ZnBiS2I (C2/m)

This crystal was built from MgBiS2Br (C2/m; itself a constructed crystal) by replacing Br by I, then replacing Mg by Zn.

How was it computed?
Structure relaxed by HSE06 in our DFT code. Relaxed separately: r2SCAN (our DFT code) and the machine-learned potential PET-OMat-S.

Computing times, on virtual CPUs of a shared AMD EPYC server
Method | k-points | One run
HSE06 (our DFT code) | 4×4×2 | 64 s on 2 CPUs
r2SCAN (our DFT code) | 6×6×3 | 81 s on 1 CPU
TPSS (VASP) | 6×6×3 | not given
mTASK (VASP) | 6×6×3 | not given
DD-r2SCANH (our DFT code) | 4×4×2 | 78 s on 2 CPUs
PET-OMat-S | n/a | under 1 s on 1 CPU
One run is the wall time to compute the 10-atom cell from scratch, at fixed geometry with those k-points, plus any analysis of its bands, orbitals and charges, which differs between methods. One run of DD-r2SCANH (our DFT code) leaves out the run for its permittivity. Semilocal runs correct the energies, forces and stresses of HSE06 (our DFT code) for a coarse k-mesh, and a single run's time leaves them out.

A machine-learned potential finds that this structure, once disturbed, distorts and gains at least 61 meV per atom. Spin-orbit coupling is left out of the properties listed below, though the crystal holds Bi and I. The formation energy's elemental references include the I2 molecule and the S8 molecule. The HSE06 k-mesh is coarse, which can put its gap about 0.05 eV off.

Where are the atoms?
The crystal is monoclinic (C2/m). Its primitive cell in fractional coordinates:
a, b, c = 6.848, 6.848, 9.628 Å; α, β, γ = 92.14°, 92.14°, 34.02°
Zn 0 0 0
Zn 0 0 0.5
S 0.0695 0.0695 0.7724
S 0.9305 0.9305 0.2276
S 0.3599 0.3599 0.9384
S 0.6401 0.6401 0.0616
I 0.365 0.365 0.5603
I 0.635 0.635 0.4397
Bi 0.2937 0.2937 0.1831
Bi 0.7063 0.7063 0.8169

Bi has 5 S at 2.54 to 3.04 Å.

What is known of its stability?
At 0 K, HSE06 finds it unstable, with imaginary vibration at the zone centre (down to 83i cm⁻¹).

What does the calculation predict?
Property | HSE06 | r2SCAN | PET-OMat-S
Band gap (eV) | 2.56 | 2.11 | n/a
Formation energy (eV/atom) | −0.531 | −0.593 | −0.462
Volume per atom (Å³) | 25.24 | 25.22 | 26.02
Bulk modulus (GPa) | n/a | n/a | 23
Shear modulus (GPa) | n/a | n/a | 15
Debye temperature from elasticity (K) | n/a | n/a | 178

In HSE06 the gap is indirect. PBEsol in our DFT code disagrees on the bulk modulus, giving 43 GPa.